Relaxed surfaces of K3BSe3 (P63/m)

Miller indices refer to the conventional cell with roughly a = 9.2 Å, c = 6.5 Å. A slab's termination, or an adsorbate's site, needn't be the most stable one. Unless it was free, the lattice is the bulk crystal's, which may come from another functional.

A (0001) slab (4 B, 12 K and 12 Se atoms), relaxed in r2SCAN:
28
Lattice="9.0374 0 0 -4.5187 7.8266 0 0 0 25.4673" pbc="T T F"
B 0 5.218 7.746
Se -0.885 3.444 7.753
Se 1.979 5.339 7.753
Se -1.094 6.871 7.753
K 6.216 0.699 7.852
K 2.016 2.094 7.852
K 5.324 5.033 7.852
Se 5.717 1.035 11.098
Se 2.556 2.358 11.098
B 4.519 2.609 11.084
K -0.79 3.006 11.066
Se 5.283 4.433 11.098
K 2.311 5.64 11.066
K -1.521 7.008 11.066
K 6.039 0.819 14.401
K 2.208 2.187 14.401
Se -0.764 3.393 14.369
K 5.309 4.821 14.401
B 0 5.218 14.383
Se 1.962 5.468 14.369
Se -1.198 6.792 14.369
K -0.805 2.793 17.616
K 2.502 5.732 17.616
K -1.697 7.128 17.616
Se 5.613 0.956 17.714
Se 2.54 2.488 17.714
B 4.519 2.609 17.721
Se 5.403 4.383 17.714

A (10-11) slab (6 B, 18 K and 18 Se atoms), relaxed in r2SCAN:
42
Lattice="9.0374 0 0 4.5187 10.2411 0 0 0 30.4412" pbc="T T F"
K 6.72 1.397 7.906
Se 0.545 0.2 8.426
Se 3.855 2.966 8.476
K 5.092 5.942 8.567
K 8.017 9.952 9.553
B 4.267 9.219 9.714
Se 11.341 8.994 9.878
B 4.794 2.902 10.202
K 10.103 2.992 10.253
Se 6.652 3.593 10.325
Se 5.506 8.126 10.86
Se 3.885 2.118 11.782
K 11.878 6.919 12.203
K 6.85 1.075 12.466
K 6.923 5.744 12.772
K 6.082 10.183 13.387
Se 9.892 4.734 13.509
K 3.829 3.781 14.631
Se 12.307 8.89 14.702
B 9.106 3.412 14.754
Se 7.15 3.324 14.994
Se 6.406 7.733 15.447
Se 1.249 2.168 15.739
B 4.451 7.646 15.687
K 9.727 7.276 15.81
Se 3.664 6.324 16.932
K 7.474 0.875 17.054
K 6.633 5.314 17.669
K 6.707 9.982 17.976
K 10.716 4.139 18.238
Se 9.671 8.939 18.659
Se 8.05 2.932 19.581
Se 6.904 7.465 20.116
K 12.49 8.066 20.188
B 8.762 8.156 20.24
Se 2.215 2.064 20.563
B 9.289 1.839 20.728
K 5.539 1.106 20.888
K 8.464 5.116 21.874
Se 8.492 0.616 22.015
Se 9.701 8.092 21.965
K 6.837 9.661 22.535

A (10-12) slab (8 B, 24 K and 24 Se atoms), relaxed in r2SCAN with the first 24 atoms held:
56
Lattice="9.0374 0 0 0 16.9896 0 0 0 29.0942" pbc="T T F"
B 4.519 6.897 12.012
Se 2.555 6.685 12.101
K 6.701 14.978 12.186
Se 5.7 5.436 12.628
K 1.557 13.734 12.711
K 2.961 3.747 13.341
Se 7.856 12.046 13.424
K 6.855 2.504 13.865
B 0 10.585 14.04
Se 1.964 10.797 13.951
K 5.298 10.252 14.18
Se 0.783 1.359 14.348
Se 8.255 8.912 14.746
K 3.739 0.018 14.914
Se 7.074 16.464 15.144
B 0 16.676 15.054
K 2.182 7.767 15.229
Se 1.181 15.215 15.671
K 6.076 6.523 15.754
K 7.48 13.526 16.383
Se 3.338 4.835 16.466
K 2.337 12.282 16.908
Se 6.482 3.586 16.993
B 4.519 3.374 17.083
K 6.779 16.651 8.063
Se 0.603 15.517 8.42
B 8.807 13.858 9.041
K 3.473 14.275 8.996
Se 6.818 13.684 9.092
Se 0.943 12.358 9.629
K 5.483 4.122 9.789
Se 3.181 2.174 10.336
K 7.271 10.931 10.412
Se 6.395 1.145 10.878
K 2.451 9.774 10.887
B 4.426 0.819 10.981
K 0.726 0.413 11.1
Se 5.36 8.488 11.21
Se 3.747 16.104 11.75
K 8.307 7.195 12.06
K 0.73 3.076 17.034
Se 5.29 11.157 17.344
Se 3.678 1.783 17.884
K 8.312 9.858 17.994
B 4.611 9.452 18.113
K 6.587 0.497 18.207
Se 2.642 9.126 18.216
K 1.767 16.33 18.682
Se 5.856 8.097 18.759
K 3.554 6.149 19.305
Se 8.095 14.902 19.465
Se 2.219 13.577 20.002
K 5.564 12.985 20.098
B 0.23 13.402 20.053
Se 8.435 11.743 20.674
K 2.258 10.61 21.031

A (11-22) slab (8 B, 24 K and 24 Se atoms), relaxed in r2SCAN with the first 24 atoms held:
56
Lattice="11.1937 0 0 0 15.6532 0 0 0 27.9717" pbc="T T F"
K 8.078 8.636 11.734
Se 2.177 1.023 11.956
Se 1.855 4.425 12.191
K 7.449 12.684 12.193
B 1.223 2.609 12.653
B 6.82 5.218 12.653
Se 6.188 3.402 13.115
K 0.594 10.796 13.113
Se 5.867 6.803 13.35
K 11.16 14.843 13.572
Se 10.832 2.379 13.811
K 10.655 5.667 13.94
K 4.934 9.986 14.032
Se 4.757 13.274 14.16
K 4.429 0.81 14.4
Se 9.722 8.85 14.622
K 3.801 4.857 14.859
Se 9.401 12.251 14.857
B 8.769 10.435 15.319
B 3.172 13.044 15.319
K 8.14 2.969 15.779
Se 2.54 11.229 15.781
Se 2.218 14.63 16.016
K 7.511 7.017 16.238
Se 10.511 13.632 7.842
K 7.628 11.83 8.061
K 1.467 11.352 8.547
Se 4.606 12.576 9.018
K 0.452 0.561 9.166
Se 5.94 9.468 9.48
B 9.962 13.344 9.705
B 4.586 10.811 9.893
Se 9.949 11.508 10.444
K 4.274 3.065 10.701
K 3.982 7.314 10.825
Se 9.335 14.867 10.817
Se 3.114 10.353 11.175
K 8.702 2.32 11.446
Se 8.336 5.452 11.451
K 3.036 13.559 11.512
K 1.359 2.094 16.46
Se 7.253 10.201 16.521
K 6.887 13.334 16.525
Se 1.281 5.3 16.797
K 0.413 8.339 17.146
Se 6.254 0.786 17.154
K 0.121 12.588 17.271
Se 5.64 4.145 17.528
B 11.003 4.842 18.079
B 5.627 2.309 18.267
Se 9.649 6.185 18.492
K 3.943 15.093 18.806
Se 10.983 3.077 18.954
K 2.928 4.301 19.425
K 7.961 3.823 19.911
Se 5.078 2.021 20.13
